Relaxed structures: amorphous Si11Ag5Te84

A learned potential made each cell by melting and quenching, and DFT then relaxed it at 0 K.

A cell of the glass, with its volume free (Ag4Si11Te82), relaxed in r2SCAN+rVV10:
97
Lattice="14.9905 0 0 0 14.9905 0 0 0 14.9905" pbc="T T T"
Te 4.31 9.597 0.007
Si 11.193 3.481 0.113
Te 0.017 10.354 0.144
Te 11.259 9.246 0.313
Te 7.387 10.79 0.296
Te 7.339 4.479 0.414
Te 5.913 14.935 0.628
Te 4.238 5.4 0.711
Te 7.782 7.328 0.796
Te 13.681 1.179 2.091
Te 2.553 12.885 2.163
Te 7.231 12.981 2.162
Te 13.083 9.892 2.309
Te 12.431 6.48 2.351
Te 10.873 4.166 2.539
Te 0.066 5.506 2.508
Te 2.854 8.826 2.559
Te 11.543 14.53 2.605
Te 4.255 0.953 2.809
Te 9.268 1.1 3.263
Ag 4.607 6.599 3.318
Te 4.245 11.077 3.533
Te 6.177 2.82 3.69
Te 0.232 12.486 3.665
Te 1.875 2.853 3.977
Te 9.62 11.482 4.024
Te 9.114 8.67 4.219
Te 7.156 5.954 4.435
Si 0.628 6.412 4.797
Te 0.823 8.888 4.814
Ag 3.998 14.146 5.027
Te 2.934 5.424 5.308
Te 14.983 14.841 5.409
Te 13.551 3.094 5.479
Te 11.254 7.749 5.63
Si 8.105 11.992 5.999
Te 6.658 14.116 5.965
Te 9.431 1.48 6.078
Te 2.5 1.262 6.226
Te 6.552 9.986 6.271
Te 13.178 11.621 6.33
Te 2.827 11.896 6.29
Te 11.381 13.858 6.261
Te 5.393 2.861 6.517
Te 10.95 3.739 6.458
Si 6.576 5.168 6.745
Te 14.068 5.633 6.687
Te 3.331 7.971 6.772
Si 14.536 13.406 7.516
Si 4.888 11.28 7.714
Te 9.585 12.672 7.987
Te 10.112 8.579 8.094
Te 14.353 8.656 8.112
Te 1.71 4.41 8.3
Te 5.359 6.734 8.287
Te 8.457 4.838 8.453
Te 6.095 13.278 8.714
Te 1.619 12.85 8.778
Te 12.968 14.727 9.036
Te 4.275 3.684 9.314
Te 8.151 2.134 9.367
Si 12.236 8.114 9.365
Te 3.253 1.071 9.481
Te 4.003 9.914 9.623
Te 12.199 5.626 9.785
Te 0.956 7.57 10.412
Te 8.172 10.276 10.498
Te 0.475 3.4 10.597
Te 12.405 11.654 10.566
Te 8.975 14.581 11.044
Si 14.39 5.653 11.052
Te 14.739 14.818 11.349
Te 5.528 11.605 11.4
Te 5.003 0.508 11.681
Te 12.259 9.075 11.688
Ag 9.915 11.917 11.979
Ag 8.732 2.141 12.054
Te 2.844 6.133 12.224
Te 5.727 7.307 12.228
Si 14.256 12.452 12.162
Te 1.268 10.906 12.331
Te 3.12 13.131 12.319
Te 7.663 4.539 12.676
Te 8.321 8.664 12.741
Te 12.074 0.518 13.099
Te 7.332 13.617 13.093
Te 10.944 5.143 13.222
Te 13.722 5.919 13.544
Te 3.935 2.148 13.637
Te 0.274 3.197 14.185
Te 9.653 1.469 14.548
Te 1.763 0.711 14.617
Te 13.556 12.702 14.583
Te 1.804 6.739 14.72
Si 13.091 2.119 14.822
Si 5.477 7.43 14.753
Te 10.12 11.707 14.781

A cell of the glass, with its volume free (Ag6Si11Te85), relaxed in r2SCAN+rVV10:
102
Lattice="15.2144 0 0 0 15.2144 0 0 0 15.2144" pbc="T T T"
Te 5.227 12.683 0.007
Si 2.549 1.421 0.113
Te 10.809 9.082 0.064
Te 9.479 4.455 0.179
Ag 2.931 8.443 0.648
Te 12.851 13.137 0.657
Si 11.749 5.186 1.101
Te 9.14 12.363 1.09
Si 12.257 7.473 1.262
Te 4.774 1.443 1.387
Si 14.982 10.317 1.432
Te 14.651 0.128 1.47
Te 8.429 15.172 1.464
Te 0.983 2.658 1.729
Te 0.859 6.318 1.741
Te 8.009 8.552 1.723
Te 12.116 1.626 1.949
Te 2.251 10.904 1.882
Si 14.378 8.13 2.024
Te 8.149 3.092 2.241
Te 5.458 5.495 2.534
Te 6.164 13.097 2.689
Te 13.356 11.474 2.941
Te 4.358 7.912 3.051
Te 3.955 14.69 3.242
Te 3.406 3.632 3.32
Te 12.147 4.483 3.511
Te 8.601 6.912 3.87
Te 11.131 0.023 4.053
Te 11.391 7.231 4.162
Ag 9.855 3.062 4.458
Ag 1.939 7.885 4.494
Te 14.376 8.671 4.493
Te 9.023 10.596 4.507
Te 2.704 10.591 4.558
Te 14.949 14.351 4.647
Te 5.792 1.973 5.216
Te 1.541 5.192 5.169
Te 8.617 13.134 5.553
Te 6.016 4.603 6.132
Te 2.064 1.528 6.171
Te 11.873 1.513 6.235
Te 8.288 1.355 6.284
Ag 14.562 1.286 6.382
Te 6.024 8.205 6.688
Te 12.471 11.296 6.69
Te 9.894 9.346 6.844
Te 15.031 12.527 6.793
Te 13.788 5.73 6.917
Te 6.284 12.534 6.887
Te 9.768 5.286 7.052
Te 2.781 14.266 7.205
Te 2.561 5.484 7.728
Te 3.862 9.46 7.826
Si 7.773 9.207 8.235
Te 14.452 3.254 8.388
Te 3.225 2.875 8.573
Si 6.565 4.171 8.586
Te 11.82 6.597 8.571
Te 0.473 8.764 8.687
Si 11.911 12.585 8.772
Te 7.413 1.782 8.906
Te 9.978 14.193 8.903
Te 13.928 14.092 9.064
Si 8.463 5.385 9.194
Te 7.148 11.414 9.261
Te 4.215 14.997 9.486
Te 11.968 3.054 9.729
Te 1.181 11.177 9.935
Te 8.427 7.727 10.196
Te 4.859 4.652 10.354
Te 4.203 8.395 10.408
Te 14.098 7.612 10.629
Te 11.735 10.861 10.632
Te 0.857 1.657 10.827
Te 11.729 0.049 10.877
Te 0.202 5.208 11.126
Te 9.241 4.095 11.273
Si 2.932 10.266 11.531
Te 2.452 14.196 11.502
Ag 6.706 3.322 12.103
Te 4.445 12.216 12.08
Ag 12.867 3.791 12.306
Te 11.376 12.797 12.581
Te 14.124 1.303 12.716
Te 11.205 5.997 12.655
Te 8.252 14.524 12.718
Te 7.954 10.517 12.806
Te 5.881 0.826 12.924
Te 3.089 2.621 13.14
Te 1.561 9.257 13.414
Te 3.456 6.556 13.768
Te 5.815 9.029 13.829
Te 13.082 7.916 13.957
Te 0.753 5.517 14.095
Si 7.593 12.505 14.35
Te 5.071 4.274 14.435
Te 14.679 11.432 14.385
Te 10.094 0.56 14.488
Te 7.449 6.906 14.701
Te 1.656 14.358 14.906
Te 13.428 3.806 15.008

A cell of the glass, with its volume free (Ag4Si11Te82), relaxed in r2SCAN+rVV10:
97
Lattice="15.0295 0 0 0 15.0295 0 0 0 15.0295" pbc="T T T"
Te 9.242 7.417 0.199
Te 10.752 10.291 0.239
Si 14.169 3.77 0.251
Te 5.857 14.718 0.311
Te 9.508 1.196 0.629
Si 1.797 9.865 0.711
Te 11.794 4.414 0.825
Te 6.34 7.95 0.753
Te 6.877 4.163 0.895
Ag 2.9 4.577 0.911
Te 11.491 13.014 0.99
Te 3.192 7.783 1.287
Te 7.96 10.984 1.664
Te 13.833 8.019 2.057
Te 3.186 1.393 2.256
Te 0.402 4.628 2.318
Si 11.609 9.238 2.417
Si 9.451 12.834 2.443
Te 2.29 13.66 2.649
Te 8.248 0.002 2.805
Te 1.084 10.83 2.923
Te 9.772 7.574 3.009
Te 4.561 4.805 3.076
Si 1.205 2.437 3.426
Te 13.876 1.48 3.519
Te 6.076 12.044 3.52
Te 7.563 3.64 3.638
Te 3.527 8.962 3.932
Te 10.139 2.65 4.051
Te 6.204 7.786 4.117
Te 12.4 10.918 4.102
Te 11.491 4.996 4.676
Te 14.116 7.192 4.729
Si 6.628 10.107 5.045
Te 10.139 12.473 4.998
Te 2.798 5.614 5.11
Te 3.16 13.46 5.315
Te 13.874 14.307 5.278
Te 1.928 3.014 5.828
Te 10.491 8.558 6.032
Si 8.789 10.416 6.013
Te 13.411 3.785 6.209
Te 14.762 9.418 6.248
Te 7.722 14.203 6.71
Te 1.125 14.814 6.7
Te 5.033 2.229 6.775
Te 4.735 10.251 6.789
Te 5.112 5.118 7.296
Te 8.851 6.515 7.466
Te 7.78 2.169 7.65
Te 1.607 8.121 7.9
Te 12.467 12.06 7.887
Te 11.49 0.978 8.211
Te 5.793 8.077 8.421
Te 8.478 10.701 8.531
Te 12.873 5.045 8.738
Te 4.366 13.697 8.748
Ag 11.242 9.755 8.787
Si 8.639 13.216 8.827
Si 10.953 13.686 9.089
Te 3.008 1.622 9.206
Te 7.225 4.612 9.184
Te 0.606 11.559 9.154
Te 14.636 2.995 9.442
Te 2.042 4.357 9.406
Te 10.469 7.278 9.686
Te 14.381 13.97 9.853
Te 9.756 1.858 10.19
Te 3.755 7.361 10.152
Te 14.906 7.648 10.171
Te 3.023 11.784 10.384
Te 5.839 0.359 10.655
Si 7.438 13.415 10.872
Te 1.298 0.35 11.337
Te 11.695 13.552 11.548
Te 8.006 7.67 11.623
Te 11.867 9.862 11.559
Te 6.104 11.391 11.596
Ag 14.425 2.322 12.123
Te 1.746 8.804 12.054
Te 8.781 10.409 12.134
Te 12.481 7.287 12.289
Te 11.614 1.721 12.456
Te 7.255 2.407 12.464
Te 5.695 4.951 12.815
Te 9.051 13.566 12.795
Te 5.482 7.943 13.081
Te 2.83 4.464 13.243
Te 14.829 4.979 13.201
Te 3.91 14.837 13.248
Te 10.724 4.274 13.307
Te 14.871 9.519 14.165
Te 1.792 13.39 14.521
Ag 2.387 1.962 14.609
Te 3.541 11.221 14.576
Te 14.546 1.338 14.796
Si 7.195 1.815 14.899

A cell of the glass, with its volume free (Ag6Si11Te86), relaxed in r2SCAN+rVV10:
103
Lattice="15.2447 0 0 0 15.2447 0 0 0 15.2447" pbc="T T T"
Te 1.234 1.894 0.227
Te 11.479 3.302 0.194
Te 4.823 5.59 0.506
Te 6.563 10.27 0.537
Te 13.037 15.24 0.574
Te 9.598 9.556 0.837
Te 3.759 11.219 1.043
Te 0.885 12.7 1.032
Te 7.582 1.057 1.109
Te 7.473 13.117 1.243
Te 9.169 6.839 1.593
Si 11.637 13.392 1.591
Te 1.949 6.632 1.946
Te 1.821 15.103 1.995
Te 0.248 8.789 2.056
Te 4.832 2.321 2.16
Te 13.286 11.599 2.351
Te 13.66 4.948 2.679
Te 6.575 7.939 2.809
Te 13.211 1.472 2.963
Te 12.963 7.594 3.021
Te 8.791 2.645 3.075
Te 10.308 14.259 3.545
Te 4.146 11.194 3.745
Te 2.61 3.082 3.787
Te 11.04 10.391 3.778
Si 6.495 3.273 3.865
Te 5.58 14.091 3.931
Te 7.646 9.97 4.431
Te 3.645 8.462 4.484
Te 14.355 14.873 4.644
Te 6.723 5.658 4.744
Te 15.065 4.874 5.148
Te 0.948 8.552 5.211
Si 12.075 13.924 5.33
Te 3.261 14.485 5.443
Te 10.688 7.377 5.531
Si 3.508 1.795 5.772
Te 7.652 13.03 5.799
Si 11.744 11.624 5.893
Te 6.046 1.978 5.979
Te 10.533 4.665 5.995
Te 0.466 11.376 5.956
Te 3.61 5.417 6.087
Te 13.066 3.579 6.63
Ag 8.591 8.813 6.806
Si 13.541 10.656 7.072
Te 11.006 0.077 7.152
Te 13.396 8.086 7.286
Te 9.779 11.377 7.492
Te 5.363 10.345 7.592
Te 2.101 2.064 7.804
Te 5.466 6.617 7.845
Te 1.491 5.021 7.931
Si 6.263 12.708 7.932
Te 15.17 13.83 7.989
Te 1.002 8.023 8.098
Te 4.636 14.648 8.401
Te 13.387 0.763 8.587
Te 6.888 3.548 8.768
Ag 11.198 13.371 9.195
Te 8.504 7.505 9.35
Te 13.479 11.645 9.441
Te 13.723 4.891 9.514
Te 10.958 3.114 9.637
Ag 2.276 13.806 9.598
Te 8.564 1.525 9.696
Te 7.921 13.121 9.782
Te 11.753 9.228 9.917
Si 4.449 9.851 9.902
Te 3.995 7.36 10.077
Te 2.202 11.042 10.09
Te 0.089 2.395 10.698
Te 7.174 5.12 11.042
Te 5.822 14.577 11.066
Si 7.987 8.905 11.361
Te 9.958 10.515 11.723
Te 11.064 14.595 11.719
Si 11.485 1.838 11.773
Te 14.61 8.582 11.866
Te 5.949 10.445 11.851
Te 1.335 15.185 11.895
Te 13.913 5.838 12.25
Te 3.497 3.421 12.378
Te 10.522 6.343 12.527
Te 6.188 2.91 12.621
Ag 4.214 13.057 12.733
Te 2.12 11.372 12.855
Te 13.622 2.642 12.95
Te 12.766 12.442 13.154
Te 7.849 7.238 13.355
Te 9.744 2.361 13.543
Te 1.939 8.057 13.467
Si 2.82 1.247 13.573
Ag 0.091 13.365 13.64
Ag 10.941 8.877 13.785
Te 13.53 9.815 14.159
Te 4.946 7.97 14.254
Te 4.749 15.218 14.445
Te 0.941 5.744 14.693
Te 7.145 4.266 14.975
Te 11.52 6.247 15.149
Te 9.911 12.688 15.08

A cell of the glass, with its volume free (Ag4Si11Te82), relaxed in r2SCAN+rVV10:
97
Lattice="15.019 0 0 0 15.019 0 0 0 15.019" pbc="T T T"
Te 3.087 8.308 0.046
Te 7.218 14.474 0.073
Si 9.705 7.262 0.288
Te 9.412 11.094 0.292
Te 3.064 12.433 0.429
Te 7.202 7.547 0.451
Te 6.435 3.477 0.864
Te 1.859 3.024 0.998
Te 5.214 10.808 1.148
Te 0.704 0.44 1.379
Te 1.023 10.62 1.45
Te 11.846 11.621 1.739
Te 12.66 1.563 1.776
Te 13.473 4.356 1.777
Te 3.793 6.58 2.105
Te 14.583 7.278 2.197
Te 9.993 2.462 2.473
Te 10.796 7.013 2.523
Te 5.127 0.867 2.655
Te 14.595 12.748 2.739
Ag 3.006 14.087 2.787
Te 3.294 2.785 3.384
Si 1.756 7.255 3.439
Ag 11.759 9.377 3.487
Ag 4.49 10.154 3.668
Te 10.284 13.65 3.65
Te 8.236 5.754 3.782
Te 8.816 10.055 4.2
Te 1.85 9.756 4.272
Te 5.93 12.82 4.619
Te 13.144 1.223 4.743
Si 10.707 2.077 4.847
Te 14.843 3.698 4.828
Te 1.466 13.151 4.938
Si 7.891 7.877 5.07
Te 13.357 10.809 5.277
Te 5.921 5.034 5.41
Te 1.948 5.807 5.502
Te 5.594 8.713 5.783
Si 7.016 10.883 5.821
Te 9.296 0.243 5.854
Te 5.423 1.605 5.95
Te 11.677 12.94 5.953
Te 14.358 7.366 6.127
Te 1.681 0.906 6.425
Te 10.958 4.05 6.437
Te 11.847 8.762 6.539
Si 5.249 14.187 6.652
Te 1.944 9.344 7.26
Si 14.71 3.59 7.369
Te 8.799 7.27 7.434
Si 7.311 5.162 7.494
Te 2.936 13.592 7.616
Te 12.838 1.823 7.828
Te 8.149 11.566 7.947
Te 8.661 3.067 8.034
Te 1.958 3.105 8.236
Te 4.116 10.833 8.154
Te 14.056 5.775 8.488
Te 6.896 14.051 8.575
Te 5.693 2.155 8.719
Te 14.496 14.701 8.94
Te 14.862 10.657 9.108
Te 5.767 5.455 9.477
Te 6.268 8.311 9.507
Te 2.302 7.248 9.946
Te 11.822 8.153 9.879
Te 10.511 14.5 9.902
Te 10.514 5.648 10.062
Te 12.57 4.051 10.749
Si 12.853 14.126 10.765
Si 0.576 8.991 10.884
Te 12.952 11.574 11.282
Te 8.423 8.732 11.461
Te 6.198 12.205 11.552
Te 4.414 8.439 11.689
Te 2.233 13.968 11.73
Te 2.097 1.759 11.756
Te 2.098 5.291 12.004
Te 13.723 7.675 11.991
Te 6.426 2.53 12.128
Te 9.115 14.474 12.389
Te 1.903 10.415 12.554
Te 13.147 0.295 12.975
Te 4.842 14.031 13.15
Te 6.66 9.928 13.307
Te 9.947 1.954 13.606
Te 6.784 5.278 13.663
Te 14.473 11.305 13.742
Te 3.852 2.391 13.803
Te 10.669 9.119 13.824
Te 10.058 5.168 13.897
Ag 0.526 14.057 13.973
Te 12.906 4.676 14.08
Te 0.914 6.617 14.225
Te 11.392 13.366 14.191
Si 7.503 1.815 14.291

A cell of the glass, with its volume free (Ag6Si11Te86), relaxed in r2SCAN+rVV10:
103
Lattice="15.2725 0 0 0 15.2725 0 0 0 15.2725" pbc="T T T"
Te 14.394 0.576 0.17
Te 2.166 3.071 0.382
Ag 0.978 9.544 0.383
Te 9.752 5.947 0.512
Te 5.753 0.972 0.57
Te 1.702 6.744 0.569
Te 3.831 9.85 0.708
Te 13.509 4.504 0.901
Ag 12.59 12.663 0.95
Te 1.884 14.488 1.227
Te 5.969 6.202 1.312
Te 11.785 0.049 1.434
Si 15.158 2.626 1.433
Te 11.216 10.316 1.42
Te 7.994 12.782 1.633
Si 3.826 7.513 1.779
Te 4.436 13.665 2.145
Ag 12.881 8.271 2.38
Te 3.967 2.595 2.834
Te 14.817 6.312 2.801
Te 8.936 15.118 2.759
Te 15.086 9.888 2.942
Te 8.828 7.253 3.025
Te 9.644 3.447 3.143
Te 3.698 11.199 3.221
Te 14.537 12.615 3.159
Te 0.045 2.165 3.929
Te 2.007 4.129 4.095
Te 3.236 7.691 4.243
Te 10.452 11.765 4.297
Te 12.415 0.344 4.358
Te 11.238 7.279 4.382
Te 7.292 4.298 4.478
Te 11.628 4.453 4.737
Si 12.6 13.102 4.761
Te 5.873 2.003 5.084
Te 6.725 10.293 5.207
Te 5.829 7.694 5.296
Te 8.822 13.795 5.351
Te 4.565 13.185 5.587
Te 0.799 9.843 6.071
Te 2.998 0.178 6.168
Te 13.322 9.989 6.716
Te 0.654 13.906 6.667
Te 15.033 6.612 6.808
Te 4.19 4.611 6.856
Te 10.131 9.816 6.893
Te 8.377 5.802 7.177
Te 12.93 12.79 7.264
Te 12.522 0.782 7.379
Te 10.105 3.723 7.631
Si 6.603 10.823 7.707
Te 1.124 2.467 7.78
Te 8.765 12.207 7.976
Si 14.911 0.479 8.095
Te 4.488 12.077 8.218
Te 3.887 6.892 8.324
Te 6.983 14.883 8.303
Te 14.032 4.469 8.352
Te 5.591 2.844 8.637
Ag 3.427 1.097 8.787
Te 1.548 9.71 8.834
Te 9.425 7.944 8.973
Si 0.213 7.564 9.111
Te 11.902 6.065 9.511
Te 6.737 9.008 9.473
Te 9.42 0.105 9.553
Te 0.333 12.299 10.039
Te 9.323 2.747 10.215
Te 2.015 6.253 10.292
Si 13.622 7.543 10.585
Te 14.687 15.084 10.565
Te 3.333 14.644 10.916
Te 12.403 9.742 10.976
Te 5.002 4.034 11.148
Te 6.175 14.528 11.17
Te 4.421 10.256 11.413
Te 8.463 11.063 11.446
Te 2.374 3.256 11.725
Te 11.836 13.67 11.664
Te 13.934 3.635 11.852
Si 14.404 10.999 11.924
Ag 2.426 12.09 12.1
Ag 6.422 1.859 12.221
Te 7.436 6.506 12.412
Te 14.578 6.316 12.656
Te 0.773 9.344 12.81
Si 6.361 10.923 12.825
Te 2.681 0.976 13.234
Te 10.05 4.242 13.249
Te 3.634 7.147 13.505
Te 9.979 12.426 13.46
Te 13.887 12.918 13.557
Te 10.084 7.801 13.715
Te 9.133 0.022 13.798
Te 5.444 13.127 13.768
Te 12.302 2.646 13.876
Si 6.005 7.287 14.262
Te 7.868 2.667 14.513
Te 12.564 8.787 14.811
Te 1.449 12.297 14.783
Te 6.984 9.607 14.943
Si 7.208 14.364 15.111
